Relaxed structures: I4/mmm Dy2O2Te(101) on P63/mmc WSe2(0001)

3 cells of Dy2O2Te(101) on 8 of WSe2(0001), with [1-1-1] along [11-20]; the film is strained by +2.0% and −2.5% in the plane and +0.4% along its normal. The learned potential PET-MAD placed the film on the substrate, for up to three pairs of terminations. DFT then relaxed up to 6 Å on each side of the interface, with the rest of the substrate held and the rest of the film rigid, and the same atoms of each slab alone.

The interface (36 Dy, 36 O, 64 Se, 18 Te and 32 W atoms), relaxed in r2SCAN+rVV10:
186
Lattice="-6.5986 0 0 3.2993 -11.4292 0 0 0 60.48" pbc="T T F"
Se -1.643 -10.484 6.889
Se 1.656 -10.484 6.889
Se -3.293 -7.626 6.889
Se 0.006 -7.626 6.889
Se -4.942 -4.769 6.889
Se -1.643 -4.769 6.889
Se -3.293 -1.912 6.889
Se 0.006 -1.912 6.889
W -3.296 -9.531 8.553
W 0.004 -9.531 8.553
W -1.646 -6.674 8.553
W 1.653 -6.674 8.553
W -3.296 -3.817 8.553
W 0.004 -3.817 8.553
W -4.945 -0.959 8.553
W -1.646 -0.959 8.553
Se -1.646 -10.484 10.213
Se 1.654 -10.484 10.213
Se -3.296 -7.627 10.213
Se 0.004 -7.627 10.213
Se -4.945 -4.769 10.213
Se -1.646 -4.769 10.213
Se -3.296 -1.912 10.213
Se 0.004 -1.912 10.213
Se -3.299 -9.524 13.529
Se 0 -9.524 13.529
Se -1.65 -6.667 13.529
Se 1.65 -6.667 13.529
Se -3.299 -3.81 13.529
Se 0 -3.81 13.529
Se -4.949 -0.952 13.529
Se -1.65 -0.952 13.529
W -1.65 -10.477 15.196
W 1.65 -10.477 15.196
W -3.299 -7.619 15.196
W 0 -7.619 15.196
W -4.949 -4.762 15.196
W -1.65 -4.762 15.196
W -3.299 -1.905 15.196
W 0 -1.905 15.196
Se -3.299 -9.524 16.862
Se 0 -9.524 16.862
Se -1.65 -6.667 16.862
Se 1.65 -6.667 16.862
Se -3.299 -3.81 16.862
Se 0 -3.81 16.862
Se -4.949 -0.952 16.862
Se -1.65 -0.952 16.862
Se -1.65 -10.477 20.071
Se 1.65 -10.477 20.071
Se -3.299 -7.619 20.071
Se 0 -7.619 20.071
Se -4.949 -4.762 20.071
Se -1.65 -4.762 20.071
Se -3.299 -1.905 20.071
Se 0 -1.905 20.071
W -3.299 -9.524 21.737
W 0 -9.524 21.737
W -1.65 -6.667 21.737
W 1.65 -6.667 21.737
W -3.299 -3.81 21.737
W 0 -3.81 21.737
W -4.949 -0.952 21.737
W -1.65 -0.952 21.737
Se -1.65 -10.477 23.403
Se 1.65 -10.477 23.403
Se -3.299 -7.619 23.403
Se 0 -7.619 23.403
Se -4.949 -4.762 23.403
Se -1.65 -4.762 23.403
Se -3.299 -1.905 23.403
Se 0 -1.905 23.403
Se -3.28 -9.542 26.706
Se 0.009 -9.544 26.694
Se -1.644 -6.677 26.669
Se 1.652 -6.678 26.685
Se -3.286 -3.81 26.676
Se 0.006 -3.812 26.682
Se -4.927 -0.962 26.705
Se -1.637 -0.962 26.702
W -3.279 -7.613 28.348
W -0.014 -7.632 28.349
W -4.934 -4.757 28.337
W -1.651 -4.78 28.347
W -1.622 -10.493 28.381
W 1.654 -10.485 28.366
W -3.282 -1.931 28.374
W 0.018 -1.915 28.357
Se -3.28 -9.512 30.007
Se -1.645 -6.67 30.042
Se 1.642 -6.671 29.985
Se -3.282 -3.836 30.041
Se -0.003 -3.837 30.012
Se -4.924 -0.973 30.045
Se -1.633 -0.966 30.036
Se 0.016 -9.521 30.052
Dy 0.083 -1.687 32.847
O -2.903 -10.953 32.949
Dy 2.254 -9.3 32.898
Dy 1.194 -5.484 32.876
O -5.061 -3.321 32.943
O -3.966 -7.147 32.971
Te -0.477 -8.069 33.846
Te -1.573 -4.28 33.809
Te -2.685 -0.465 33.866
O -3.684 -9.116 34.889
O -4.779 -5.298 34.879
O -5.901 -1.501 34.859
Dy -2.171 -10.744 35.031
Dy -3.258 -6.926 35.048
Dy -4.363 -3.107 35.037
Dy 1.385 -9.558 36.421
Dy 0.292 -5.743 36.415
Dy -0.814 -1.936 36.414
O 2.938 -11.173 36.686
O 1.836 -7.359 36.688
O 0.738 -3.547 36.683
Te -1.447 -8.373 37.63
Te -2.545 -4.561 37.618
Te -3.651 -0.756 37.633
O 1.88 -9.415 38.552
O 0.78 -5.605 38.552
O -0.32 -1.796 38.552
Dy -3.205 -11.037 38.863
Dy -4.304 -7.228 38.863
Dy -5.404 -3.418 38.863
Dy 0.354 -9.871 40.105
Dy -0.746 -6.061 40.105
Dy -1.845 -2.251 40.105
O 0.767 -7.685 40.414
O -0.333 -3.875 40.414
O -1.432 -0.065 40.414
Te -2.523 -8.721 41.348
Te -3.623 -4.911 41.348
Te -4.722 -1.101 41.348
O 0.786 -9.759 42.286
O -0.313 -5.949 42.286
O -1.413 -2.14 42.286
Dy 2.301 -11.382 42.597
Dy 1.201 -7.572 42.597
Dy 0.101 -3.762 42.597
Dy -0.739 -10.215 43.839
Dy -1.839 -6.405 43.839
Dy -2.939 -2.595 43.839
O -0.326 -8.029 44.148
O -1.426 -4.219 44.148
O -2.526 -0.409 44.148
Te -3.616 -9.065 45.083
Te -4.716 -5.255 45.083
Te -5.816 -1.446 45.083
O -0.307 -10.104 46.02
O -1.406 -6.294 46.02
O -2.506 -2.484 46.02
Dy 0.108 -7.916 46.331
Dy -0.992 -4.106 46.331
Dy -2.092 -0.297 46.331
Dy -1.832 -10.559 47.573
Dy -2.932 -6.749 47.573
Dy -4.032 -2.94 47.573
O -1.419 -8.373 47.882
O -2.519 -4.563 47.882
O -3.619 -0.754 47.882
Te 1.889 -9.409 48.817
Te 0.79 -5.6 48.817
Te -0.31 -1.79 48.817
O -1.393 -10.431 49.759
O -2.493 -6.621 49.759
O -3.592 -2.811 49.759
Dy -0.929 -8.23 50.014
Dy -2.028 -4.42 50.014
Dy -3.128 -0.61 50.014
Dy -2.885 -10.864 51.395
Dy -3.985 -7.054 51.395
Dy -5.085 -3.244 51.395
O -2.457 -8.672 51.573
O -3.557 -4.862 51.573
O -4.656 -1.053 51.573
Te 0.939 -9.692 52.604
Te -0.161 -5.882 52.604
Te -1.26 -2.072 52.604
O -2.147 -10.644 53.541
O -3.247 -6.834 53.541
O -4.346 -3.024 53.541
Dy -1.808 -8.481 53.553
Dy -2.908 -4.671 53.553
Dy -4.008 -0.862 53.553

The strained slab of I4/mmm Dy2O2Te(101) alone (36 Dy, 36 O and 18 Te atoms), relaxed in r2SCAN+rVV10:
90
Lattice="-6.5986 0 0 3.2993 -11.4292 0 0 0 34.56" pbc="T T F"
O -2.934 -10.964 6.976
Dy 2.223 -9.317 6.965
O -4.034 -7.155 6.976
Dy 1.123 -5.507 6.965
O -5.134 -3.345 6.976
Dy 0.023 -1.697 6.965
Te -0.506 -8.105 7.895
Te -1.606 -4.295 7.894
Te -2.705 -0.485 7.895
O -3.717 -9.122 8.93
O -4.817 -5.312 8.93
O -5.917 -1.503 8.93
Dy -2.189 -10.742 9.088
Dy -3.289 -6.932 9.088
Dy -4.389 -3.123 9.088
Dy 1.357 -9.561 10.486
Dy 0.258 -5.751 10.486
Dy -0.842 -1.941 10.486
O 2.918 -11.172 10.742
O 1.818 -7.362 10.742
O 0.718 -3.553 10.742
Te -1.476 -8.371 11.673
Te -2.576 -4.561 11.672
Te -3.676 -0.752 11.673
O 1.856 -9.418 12.617
O 0.756 -5.609 12.617
O -0.344 -1.799 12.617
Dy -3.229 -11.04 12.927
Dy -4.328 -7.231 12.927
Dy -5.428 -3.421 12.927
Dy 0.33 -9.874 14.169
Dy -0.77 -6.064 14.169
Dy -1.87 -2.255 14.169
O 0.743 -7.688 14.478
O -0.357 -3.878 14.478
O -1.456 -0.068 14.478
Te -2.547 -8.724 15.413
Te -3.647 -4.914 15.413
Te -4.747 -1.105 15.413
O 0.762 -9.762 16.351
O -0.337 -5.953 16.351
O -1.437 -2.143 16.351
Dy 2.277 -11.385 16.662
Dy 1.177 -7.575 16.662
Dy 0.077 -3.765 16.662
Dy -0.763 -10.218 17.904
Dy -1.863 -6.409 17.904
Dy -2.963 -2.599 17.904
O -0.35 -8.032 18.212
O -1.45 -4.222 18.212
O -2.55 -0.413 18.212
Te -3.64 -9.068 19.147
Te -4.74 -5.259 19.147
Te -5.84 -1.449 19.147
O -0.331 -10.107 20.085
O -1.431 -6.297 20.085
O -2.53 -2.487 20.085
Dy 0.084 -7.919 20.396
Dy -1.016 -4.11 20.396
Dy -2.116 -0.3 20.396
Dy -1.856 -10.562 21.638
Dy -2.956 -6.753 21.638
Dy -4.056 -2.943 21.638
O -1.443 -8.376 21.947
O -2.543 -4.567 21.947
O -3.643 -0.757 21.947
Te 1.865 -9.413 22.881
Te 0.766 -5.603 22.881
Te -0.334 -1.793 22.881
O -1.417 -10.434 23.823
O -2.517 -6.625 23.823
O -3.617 -2.815 23.823
Dy -0.953 -8.233 24.078
Dy -2.052 -4.423 24.078
Dy -3.152 -0.613 24.078
Dy -2.909 -10.867 25.46
Dy -4.009 -7.057 25.46
Dy -5.109 -3.248 25.46
O -2.481 -8.675 25.638
O -3.581 -4.866 25.638
O -4.681 -1.056 25.638
Te 0.915 -9.695 26.668
Te -0.185 -5.885 26.668
Te -1.284 -2.075 26.668
O -2.171 -10.647 27.606
Dy -1.832 -8.485 27.617
O -3.271 -6.838 27.606
Dy -2.932 -4.675 27.617
O -4.371 -3.028 27.606
Dy -4.032 -0.865 27.617
